Relaxed structures: F-43m ZnSe(110) on Fm-3m BaO(100)

2 cells of ZnSe(110) on 3 of BaO(100), with [1-10] along [011]; the film is strained by +3.6% and −2.3% in the plane and −1.0% along its normal. The learned potential PET-MAD placed the film on the substrate, for up to three pairs of terminations. DFT then relaxed up to 6 Å on each side of the interface, with the rest of the substrate held and the rest of the film rigid, and the same atoms of each slab alone.

The interface (21 Ba, 21 O, 20 Se and 20 Zn atoms), relaxed in r2SCAN+rVV10:
82
Lattice="3.9007 0 0 0 11.702 0 0 0 50.4" pbc="T T F"
Ba 3.9 3.9 6.516
Ba 3.9 7.8 6.516
Ba 3.9 11.701 6.516
O 1.946 1.942 6.654
O 1.946 5.843 6.654
O 1.946 9.743 6.654
O 3.893 0.004 9.188
Ba 1.953 1.954 9.246
O 3.893 3.905 9.188
Ba 1.953 5.855 9.246
O 3.893 7.806 9.188
Ba 1.953 9.755 9.246
Ba 0 0 12.026
O 1.95 1.95 12.026
Ba 0 3.901 12.026
O 1.95 5.851 12.026
Ba 0 7.801 12.026
O 1.95 9.752 12.026
O 0 0 14.784
Ba 1.95 1.95 14.784
O 0 3.901 14.784
Ba 1.95 5.851 14.784
O 0 7.801 14.784
Ba 1.95 9.752 14.784
Ba 0 0 17.542
O 1.95 1.95 17.542
Ba 0 3.901 17.542
O 1.95 5.851 17.542
Ba 0 7.801 17.542
O 1.95 9.752 17.542
Ba 1.955 5.816 20.23
Ba 1.95 1.909 20.3
O 0.002 3.909 20.315
O 0.001 7.871 20.347
Ba 1.951 9.786 20.385
O 0.001 11.625 20.419
O 1.95 1.967 22.812
O 1.957 5.868 22.798
Ba 0.001 3.895 23.014
Ba 0.011 7.608 23.009
Ba 3.898 0.187 23.32
O 1.946 9.918 23.521
Zn 1.945 9.464 25.374
Se 3.896 2.461 26.02
Se 3.894 8.263 26.091
Zn 1.946 3.618 26.687
Se 1.947 11.184 27.723
Zn 3.897 0.883 27.989
Se 1.945 5.487 28.107
Zn 3.896 6.972 28.081
Zn 1.946 9.905 29.827
Se 3.896 2.447 29.923
Zn 1.946 3.918 30.014
Se 3.896 8.418 30.012
Zn 3.895 1.046 31.922
Se 1.944 5.42 31.922
Zn 3.895 6.897 31.922
Se 1.944 11.271 31.922
Se 3.895 2.495 33.898
Zn 1.944 3.971 33.898
Se 3.895 8.346 33.898
Zn 1.944 9.822 33.898
Zn 3.895 1.046 35.874
Se 1.944 5.42 35.874
Zn 3.895 6.897 35.874
Se 1.944 11.271 35.874
Se 3.895 2.495 37.85
Zn 1.944 3.971 37.85
Se 3.895 8.346 37.85
Zn 1.944 9.822 37.85
Zn 3.897 1.035 39.797
Se 1.945 5.403 39.842
Zn 3.897 6.886 39.797
Se 1.945 11.254 39.842
Se 3.895 2.499 41.78
Se 3.895 8.35 41.78
Zn 1.947 3.98 41.879
Zn 1.947 9.831 41.879
Zn 3.892 0.632 43.269
Zn 3.892 6.483 43.269
Se 1.943 5.309 43.914
Se 1.943 11.16 43.914

The strained slab of F-43m ZnSe(110) alone (20 Se and 20 Zn atoms), relaxed in r2SCAN+rVV10:
40
Lattice="3.9007 0 0 0 11.702 0 0 0 32" pbc="T T F"
Se 3.89 2.373 6.972
Se 3.89 8.224 6.972
Zn 1.938 3.547 7.617
Zn 1.938 9.398 7.617
Zn 3.894 1.045 9.006
Zn 3.894 6.896 9.006
Se 1.942 5.415 9.106
Se 1.942 11.265 9.106
Se 3.893 2.467 11.045
Se 3.893 8.319 11.045
Zn 1.944 3.95 11.087
Zn 1.944 9.801 11.087
Zn 3.892 1.037 13.036
Se 1.942 5.411 13.036
Zn 3.892 6.888 13.036
Se 1.942 11.262 13.036
Se 3.892 2.485 15.012
Zn 1.942 3.962 15.012
Se 3.892 8.336 15.012
Zn 1.942 9.813 15.012
Zn 3.892 1.037 16.988
Se 1.942 5.411 16.988
Zn 3.892 6.888 16.988
Se 1.942 11.262 16.988
Se 3.892 2.485 18.964
Zn 1.942 3.962 18.964
Se 3.892 8.336 18.964
Zn 1.942 9.813 18.964
Zn 3.894 1.025 20.912
Zn 3.894 6.876 20.912
Se 1.943 5.394 20.955
Se 1.943 11.245 20.955
Se 3.892 2.49 22.894
Se 3.892 8.341 22.894
Zn 1.944 3.971 22.993
Zn 1.944 9.822 22.993
Zn 3.889 0.622 24.383
Zn 3.889 6.473 24.383
Se 1.94 5.3 25.028
Se 1.94 11.151 25.028
